Relaxed surfaces of CsSbTi2O6 (P21/m)

Miller indices refer to the conventional cell with roughly a = 5.2 Å, b = 9.0 Å, c = 8.1 Å, beta = 108.7°. A slab's termination, or an adsorbate's site, needn't be the most stable one. Unless it was free, the lattice is the bulk crystal's, which may come from another functional.

A (001) slab (4 Cs, 24 O, 4 Sb and 8 Ti atoms), relaxed in r2SCAN:
40
Lattice="5.2029 0 0 0 9.1708 0 0 0 30.2713" pbc="T T F"
Cs 4.029 2.293 8.265
Sb 1.328 6.878 9.307
O 4.949 0.258 9.941
O 1.671 2.293 9.899
O 4.949 4.327 9.941
O 2.227 5.4 10.246
O 2.227 8.356 10.246
O 4.852 6.878 10.317
Ti 1.169 0.768 10.911
Ti 1.169 3.817 10.911
Ti 4.041 5.366 11.377
Ti 4.041 8.39 11.377
O 2.984 0.817 12.026
O 0.378 2.293 11.988
O 2.984 3.768 12.026
O 0.259 4.842 12.348
O 0.259 8.914 12.348
O 3.516 6.878 12.381
Sb 3.882 2.293 12.957
Cs 1.164 6.878 14.104
Cs 1.239 2.293 16.168
Sb 3.724 6.878 17.314
O 2.144 0.256 17.923
O 4.09 2.293 17.89
O 2.144 4.329 17.923
O 4.622 5.402 18.245
O 4.622 8.354 18.245
O 2.025 6.878 18.283
Ti 3.566 0.781 18.894
Ti 3.566 3.805 18.894
Ti 1.234 5.354 19.36
Ti 1.234 8.403 19.36
O 0.176 0.814 20.025
O 2.755 2.293 19.954
O 0.176 3.771 20.025
O 2.658 4.843 20.33
O 2.658 8.913 20.33
O 0.732 6.878 20.373
Sb 1.075 2.293 20.965
Cs 3.577 6.878 22.006
